Relaxed surfaces of Nb4H3Se2S6 (P-6m2)

Miller indices refer to the conventional cell with roughly a = 3.4 Å, c = 29.2 Å. A slab's termination, or an adsorbate's site, needn't be the most stable one. Unless it was free, the lattice is the bulk crystal's, which may come from another functional.

A (0001) slab (3 H, 4 Nb, 6 S and 2 Se atoms, net moment 0.8 μB), relaxed in r2SCAN+rVV10 with the first 7 atoms held:
15
Lattice="3.3556 0 0 -1.6778 2.9062 0 0 0 37.2556" pbc="T T F"
S 0 0 13.712
Nb 0 1.937 15.317
H 1.678 0.969 15.392
Se 0 0 17.108
S 0 1.937 20.232
Nb 0 0 21.789
S 0 1.937 23.345
S 0 1.938 7.39
Nb 0 0 9.017
H 1.678 0.969 9.017
S 0 1.938 10.644
Se 0 0 26.469
H 1.678 0.969 28.185
Nb 0 1.937 28.26
S 0 0 29.866

A (0001) slab (3 H, 4 Nb, 6 S and 2 Se atoms, net moment 0.8 μB), relaxed in r2SCAN+rVV10 with the first 8 atoms held:
15
Lattice="3.3556 0 0 -1.6778 2.9062 0 0 0 37.1991" pbc="T T F"
S 0 1.938 13.854
Nb 0 0 15.481
H 1.678 0.969 15.481
S 0 1.938 17.108
S 0 0 20.176
Nb 0 1.937 21.781
H 1.678 0.969 21.856
Se 0 0 23.572
Se -1.678 2.906 7.379
H 1.678 0.968 9.099
Nb 0 1.937 9.169
S -1.678 2.906 10.775
S 0 1.937 26.695
Nb 0 0 28.248
S 0 1.937 29.804
